Relaxed structures from a DFT study of a neutral Si atom on Ga's site in clean GaN(11-20)

They can include metastable forms and reference structures, such as a clean host or a free molecule. Learned potentials proposed many of the starting structures, and made any amorphous part.

A slab (Ga63H16N64Si, net moment 1 μB), relaxed in r2SCAN+rVV10 with the first 32 atoms held:
144
Lattice="11.0051 0 0 0 10.3482 0 0 0 25" pbc="T T F"
H 1.093 2.071 6
H 6.595 2.071 6
H 4.41 4.658 6
H 9.912 4.658 6
H 1.093 7.245 6
H 6.595 7.245 6
H 4.41 9.832 6
H 9.912 9.832 6
H 4.145 2.281 6.458
H 9.648 2.281 6.458
H 1.357 4.868 6.458
H 6.86 4.868 6.458
H 4.145 7.455 6.458
H 9.648 7.455 6.458
H 1.357 10.042 6.458
H 6.86 10.042 6.458
Ga 3.668 0 7.284
Ga 9.171 0 7.284
N 3.668 1.949 7.284
N 9.171 1.949 7.284
Ga 1.834 2.587 7.284
Ga 7.337 2.587 7.284
N 1.834 4.536 7.284
N 7.337 4.536 7.284
Ga 3.668 5.174 7.284
Ga 9.171 5.174 7.284
N 3.668 7.123 7.284
N 9.171 7.123 7.284
Ga 1.834 7.761 7.284
Ga 7.337 7.761 7.284
N 1.834 9.71 7.284
N 7.337 9.71 7.284
Ga 0.896 0.029 8.865
Ga 6.394 0.027 8.866
N 0.942 1.974 8.894
N 6.439 1.974 8.911
Ga 4.606 2.619 8.868
Ga 10.116 2.617 8.863
N 4.566 4.561 8.889
N 10.069 4.561 8.889
Ga 0.896 5.203 8.865
Ga 6.394 5.205 8.863
N 0.937 7.148 8.889
N 6.439 7.15 8.89
Ga 4.607 7.79 8.864
Ga 10.113 7.79 8.863
N 4.566 9.736 8.888
N 10.069 9.735 8.889
N 9.179 1.97 10.444
N 1.826 4.56 10.448
N 7.33 4.56 10.445
N 3.678 7.152 10.447
N 9.178 7.154 10.445
N 1.826 9.74 10.449
Ga 3.662 0.023 10.472
Ga 9.163 0.02 10.469
N 3.693 1.975 10.464
Ga 1.841 2.613 10.482
Ga 7.36 2.621 10.478
Ga 3.659 5.202 10.471
Ga 9.164 5.207 10.468
Ga 1.842 7.788 10.473
Ga 7.343 7.783 10.476
N 7.323 9.744 10.454
Ga 0.91 0.021 12.048
Ga 10.071 2.619 12.039
N 4.583 4.557 12.048
N 10.08 4.557 12.047
Ga 0.913 5.2 12.047
Ga 6.415 5.171 12.047
N 0.914 7.149 12.046
Ga 4.595 7.78 12.046
N 4.596 9.741 12.046
Ga 6.425 0.018 12.059
N 0.892 1.972 12.058
Ga 4.589 2.619 12.065
N 6.428 7.116 12.051
Ga 10.085 7.78 12.052
N 10.075 9.741 12.057
N 6.499 2.019 12.168
Ga 3.668 0.014 13.646
Ga 9.148 0.013 13.646
N 3.663 1.964 13.62
N 9.016 2.015 13.622
Ga 1.827 2.612 13.645
Si 7.334 2.607 13.637
N 7.335 4.389 13.619
N 1.837 4.558 13.62
N 3.669 7.149 13.62
N 9.158 7.112 13.622
Ga 1.833 7.779 13.645
Ga 7.333 7.759 13.647
N 1.835 9.729 13.621
N 7.336 9.704 13.617
Ga 3.67 5.2 13.652
Ga 9.171 5.165 13.653
N 6.504 2.011 15.068
Ga 0.905 0.017 15.203
Ga 6.428 0.015 15.193
N 0.897 1.969 15.202
Ga 4.598 2.615 15.191
Ga 10.072 2.616 15.224
N 4.583 4.552 15.212
N 10.083 4.553 15.222
Ga 0.918 5.194 15.213
N 0.915 7.146 15.214
N 6.431 7.11 15.203
Ga 4.6 7.775 15.211
Ga 10.081 7.771 15.211
N 4.593 9.74 15.214
N 10.069 9.736 15.209
Ga 6.415 5.165 15.271
N 9.176 1.945 16.817
N 3.686 1.957 16.781
Ga 1.864 2.604 16.848
N 1.858 4.546 16.799
N 7.341 4.545 16.819
N 3.66 7.132 16.792
N 9.168 7.128 16.813
N 1.834 9.718 16.796
N 7.337 9.705 16.783
Ga 3.653 0.013 16.862
Ga 9.147 0 16.868
Ga 7.376 2.631 16.865
Ga 3.698 5.19 16.888
Ga 9.141 5.181 16.885
Ga 7.331 7.735 16.875
Ga 1.852 7.771 16.854
Ga 0.744 0.124 18.19
Ga 6.215 0.09 18.169
Ga 10.284 2.718 18.201
Ga 4.77 2.758 18.197
Ga 0.767 5.304 18.19
Ga 4.768 7.866 18.191
Ga 10.264 7.881 18.202
N 6.405 1.898 18.307
N 0.946 1.933 18.385
N 10.109 4.525 18.395
N 4.594 4.552 18.411
N 0.934 7.118 18.397
N 6.422 7.117 18.399
N 4.543 9.684 18.401
N 10.081 9.696 18.397
Ga 6.408 5.224 18.564

A slab (Ga63H16N64Si, net moment 1 μB), relaxed in r2SCAN+rVV10 with the first 32 atoms held:
144
Lattice="11.0051 0 0 0 10.3482 0 0 0 25" pbc="T T F"
H 1.093 2.071 6
H 6.595 2.071 6
H 4.41 4.658 6
H 9.912 4.658 6
H 1.093 7.245 6
H 6.595 7.245 6
H 4.41 9.832 6
H 9.912 9.832 6
H 4.145 2.281 6.458
H 9.648 2.281 6.458
H 1.357 4.868 6.458
H 6.86 4.868 6.458
H 4.145 7.455 6.458
H 9.648 7.455 6.458
H 1.357 10.042 6.458
H 6.86 10.042 6.458
Ga 3.668 0 7.284
Ga 9.171 0 7.284
N 3.668 1.949 7.284
N 9.171 1.949 7.284
Ga 1.834 2.587 7.284
Ga 7.337 2.587 7.284
N 1.834 4.536 7.284
N 7.337 4.536 7.284
Ga 3.668 5.174 7.284
Ga 9.171 5.174 7.284
N 3.668 7.123 7.284
N 9.171 7.123 7.284
Ga 1.834 7.761 7.284
Ga 7.337 7.761 7.284
N 1.834 9.71 7.284
N 7.337 9.71 7.284
Ga 0.895 0.03 8.867
Ga 6.401 0.026 8.87
N 0.937 1.977 8.89
N 6.447 1.983 8.896
Ga 4.609 2.609 8.864
Ga 10.11 2.611 8.867
N 4.572 4.553 8.884
N 10.051 4.559 8.901
Ga 0.896 5.2 8.873
Ga 6.385 5.207 8.866
N 0.936 7.144 8.888
N 6.437 7.142 8.885
Ga 4.608 7.797 8.861
Ga 10.114 7.791 8.864
N 4.571 9.74 8.887
N 10.068 9.736 8.889
N 9.168 1.98 10.444
N 3.682 7.145 10.438
N 9.18 7.144 10.444
N 1.833 9.737 10.442
N 7.325 9.705 10.448
Ga 3.667 0.021 10.478
Ga 9.159 0.02 10.474
N 3.688 1.982 10.454
Ga 1.847 2.608 10.476
Ga 7.339 2.606 10.489
N 1.855 4.56 10.45
Ga 3.683 5.205 10.464
Ga 9.166 5.205 10.492
Ga 1.844 7.788 10.47
Ga 7.35 7.76 10.466
N 7.256 4.609 10.564
Ga 0.917 0.02 12.047
Ga 6.419 0.005 12.047
N 6.426 1.946 12.04
N 0.921 1.968 12.043
Ga 4.613 2.603 12.049
Ga 10.096 2.601 12.049
N 4.743 4.605 12.033
N 10.095 4.551 12.04
Ga 0.925 5.198 12.045
Si 6.423 5.19 12.04
N 6.424 6.976 12.032
N 0.923 7.145 12.04
Ga 4.585 7.757 12.046
Ga 10.098 7.788 12.047
N 4.596 9.701 12.041
N 10.086 9.734 12.043
N 7.264 4.599 13.472
Ga 3.676 0.013 13.645
Ga 9.164 0.011 13.646
N 3.681 1.972 13.609
N 9.158 1.971 13.618
Ga 1.842 2.599 13.645
Ga 7.327 2.604 13.633
N 1.868 4.55 13.599
Ga 9.167 5.191 13.627
N 3.673 7.135 13.617
N 9.172 7.133 13.612
Ga 1.837 7.778 13.646
N 1.841 9.727 13.618
N 7.333 9.692 13.606
Ga 3.694 5.196 13.661
Ga 7.341 7.747 13.655
Ga 0.911 0.016 15.21
Ga 6.419 0.007 15.209
N 0.928 1.967 15.214
N 6.436 1.963 15.199
Ga 4.597 2.594 15.223
Ga 10.092 2.599 15.215
N 4.585 4.541 15.21
N 10.075 4.549 15.188
Ga 0.921 5.183 15.2
Ga 6.403 5.19 15.245
N 0.924 7.135 15.208
N 6.422 7.131 15.205
Ga 4.592 7.779 15.219
Ga 10.092 7.771 15.214
N 4.578 9.729 15.215
N 10.079 9.723 15.212
N 3.675 1.949 16.813
N 9.174 1.941 16.811
N 1.853 4.539 16.791
N 7.343 4.532 16.765
N 3.661 7.121 16.795
N 9.17 7.117 16.803
N 1.832 9.709 16.804
N 7.339 9.695 16.796
Ga 3.652 0.006 16.873
Ga 1.863 2.596 16.868
Ga 7.355 2.607 16.867
Ga 3.695 5.179 16.889
Ga 9.139 5.169 16.86
Ga 7.338 7.737 16.881
Ga 1.853 7.763 16.859
Ga 9.147 10.346 16.867
Ga 0.737 0.118 18.196
Ga 6.225 0.095 18.187
Ga 4.779 2.738 18.22
Ga 10.269 2.708 18.197
Ga 0.757 5.296 18.181
Ga 4.776 7.856 18.193
Ga 10.26 7.872 18.198
N 0.932 1.927 18.396
N 6.425 1.9 18.371
N 4.602 4.538 18.402
N 10.099 4.518 18.375
N 0.93 7.108 18.395
N 6.427 7.099 18.393
N 4.555 9.673 18.401
N 10.077 9.685 18.397
Ga 6.413 5.208 18.523
